Relaxed structures: F-43m GaN(110) on P213 FeSi(110)

2 cells of GaN(110) on 1 of FeSi(110), with [001] along [001]; the film is strained by −2.2% and −2.2% in the plane and +1.4% along its normal. The learned potential PET-MAD placed the film on the substrate, for up to three pairs of terminations. DFT then relaxed up to 6 Å on each side of the interface, with the rest of the substrate held and the rest of the film rigid, and the same atoms of each slab alone.

The interface (32 Fe, 24 Ga, 24 N and 32 Si atoms), relaxed in r2SCAN+rVV10:
112
Lattice="4.3987 0 0 0 6.2207 0 0 0 57.6" pbc="T T F"
Si 2.655 6.091 7.186
Si 1.746 3.683 7.781
Fe 0.466 5.555 7.761
Fe 3.926 3.19 8.412
Fe 1.729 1.525 8.572
Si 3.979 1.023 9.097
Fe 2.7 5.338 9.32
Si 0.408 4.687 9.848
Si 2.605 3.083 10.22
Si 1.801 0.586 10.793
Fe 0.481 2.402 10.787
Fe 3.907 0.006 11.503
Fe 1.708 4.657 11.669
Fe 2.692 2.252 12.345
Si 3.994 4.094 12.349
Si 0.401 1.555 12.91
Si 2.601 0 13.33
Si 1.798 3.678 13.897
Fe 0.497 5.518 13.897
Fe 3.902 3.11 14.599
Fe 1.703 1.555 14.75
Si 3.997 0.988 15.452
Fe 2.696 5.368 15.452
Si 0.401 4.665 16.02
Si 2.601 3.11 16.44
Si 1.798 0.568 17.007
Fe 0.497 2.408 17.007
Fe 3.902 0 17.71
Fe 1.703 4.665 17.86
Fe 2.696 2.257 18.562
Si 3.997 4.098 18.562
Si 0.401 1.555 19.13
Si 2.601 0 19.55
Si 1.798 3.678 20.118
Fe 0.497 5.518 20.118
Fe 3.902 3.11 20.82
Fe 1.703 1.555 20.971
Si 3.997 0.988 21.673
Fe 2.696 5.368 21.673
Si 0.401 4.665 22.24
Si 2.601 3.11 22.66
Si 1.798 0.568 23.228
Fe 0.497 2.408 23.228
Fe 3.902 0 23.93
Fe 1.703 4.665 24.081
Fe 2.696 2.257 24.783
Si 3.997 4.098 24.783
Si 0.401 1.555 25.351
Si 2.601 0 25.771
Si 1.795 3.676 26.329
Fe 0.497 5.521 26.337
Fe 3.904 3.121 27.023
Fe 1.699 1.549 27.186
Si 3.986 0.983 27.891
Fe 2.681 5.36 27.907
Si 0.423 4.699 28.463
Si 2.584 3.131 28.829
Fe 0.509 2.43 29.385
Si 1.774 0.53 29.505
Fe 3.874 0.018 30.186
Fe 1.7 4.634 30.391
Si 3.976 4.122 30.781
Fe 2.764 2.28 30.917
Si 0.388 1.599 31.408
Ga 2.802 0.12 32.489
N 1.542 1.712 32.708
N 1.584 4.871 32.697
Ga 2.658 3.363 32.912
N 3.754 0.227 34.268
Ga 0.507 4.916 34.272
Ga 0.487 1.751 34.38
N 3.809 3.326 34.416
Ga 2.705 0.212 35.898
N 1.588 1.773 35.95
N 1.567 4.893 35.921
Ga 2.694 3.344 35.981
N 3.769 0.222 37.53
Ga 0.499 1.771 37.55
Ga 0.504 4.895 37.537
N 3.784 3.334 37.564
Ga 2.701 0.223 39.152
N 1.577 1.778 39.152
Ga 2.701 3.333 39.152
N 1.577 4.888 39.152
N 3.776 0.223 40.763
Ga 0.502 1.778 40.763
N 3.776 3.333 40.763
Ga 0.502 4.888 40.763
Ga 2.701 0.223 42.375
N 1.577 1.778 42.374
Ga 2.701 3.333 42.375
N 1.577 4.888 42.374
N 3.776 0.223 43.986
Ga 0.502 1.778 43.986
N 3.776 3.333 43.986
Ga 0.502 4.888 43.986
Ga 2.701 0.223 45.597
N 1.577 1.778 45.597
Ga 2.701 3.333 45.597
N 1.577 4.888 45.597
N 3.768 0.222 47.211
Ga 0.493 1.778 47.186
N 3.768 3.333 47.211
Ga 0.493 4.888 47.186
N 1.584 1.777 48.81
N 1.584 4.887 48.81
Ga 2.691 0.222 48.853
Ga 2.691 3.333 48.853
Ga 0.293 1.776 50.222
Ga 0.293 4.886 50.222
N 3.764 0.221 50.462
N 3.764 3.331 50.462

The strained slab of F-43m GaN(110) alone (24 Ga and 24 N atoms), relaxed in r2SCAN+rVV10:
48
Lattice="4.3987 0 0 0 6.2207 0 0 0 32" pbc="T T F"
N 1.547 1.776 7.104
N 1.547 4.887 7.104
Ga 2.479 0.221 7.339
Ga 2.479 3.331 7.339
Ga 0.479 1.776 8.717
Ga 0.479 4.887 8.717
N 3.77 0.221 8.758
N 3.77 3.332 8.758
Ga 2.681 0.222 10.382
N 1.556 1.777 10.363
Ga 2.681 3.332 10.382
N 1.556 4.887 10.363
N 3.763 0.222 11.977
Ga 0.489 1.778 11.97
N 3.763 3.333 11.977
Ga 0.489 4.888 11.97
Ga 2.686 0.223 13.581
N 1.562 1.778 13.581
Ga 2.686 3.333 13.581
N 1.562 4.888 13.581
N 3.761 0.223 15.192
Ga 0.486 1.778 15.193
N 3.761 3.333 15.192
Ga 0.486 4.888 15.193
Ga 2.686 0.223 16.804
N 1.562 1.778 16.804
Ga 2.686 3.333 16.804
N 1.562 4.888 16.804
N 3.761 0.223 18.415
Ga 0.486 1.778 18.415
N 3.761 3.333 18.415
Ga 0.486 4.888 18.415
Ga 2.686 0.223 20.027
N 1.562 1.778 20.026
Ga 2.686 3.333 20.027
N 1.562 4.888 20.026
N 3.752 0.223 21.64
Ga 0.478 1.778 21.615
N 3.752 3.333 21.64
Ga 0.478 4.888 21.615
N 1.568 1.777 23.239
N 1.568 4.888 23.239
Ga 2.675 0.222 23.282
Ga 2.675 3.333 23.282
Ga 0.277 1.776 24.651
Ga 0.277 4.886 24.651
N 3.749 0.221 24.891
N 3.749 3.331 24.891
